Relaxed surfaces of Bi2OF4 (R-3m)

Miller indices refer to the conventional cell with roughly a = 4.0 Å, c = 23.1 Å. A slab's termination, or an adsorbate's site, needn't be the most stable one. Unless it was free, the lattice is the bulk crystal's, which may come from another functional.

A (0001) slab (4 Bi, 8 F and 2 O atoms), relaxed in r2SCAN+rVV10:
14
Lattice="4.1363 0 0 -2.0682 3.5822 0 0 0 27.5268" pbc="T T F"
F 0 0 7.389
Bi 0 2.388 7.951
F 2.068 1.194 8.246
O 0 2.388 9.953
F 0 0 11.72
Bi 0 2.388 11.969
F 2.068 1.194 12.685
F 0 2.388 14.842
Bi 2.068 1.194 15.557
F 0 0 15.806
O 2.068 1.194 17.573
F 0 2.388 19.281
Bi 2.068 1.194 19.576
F 0 0 20.138
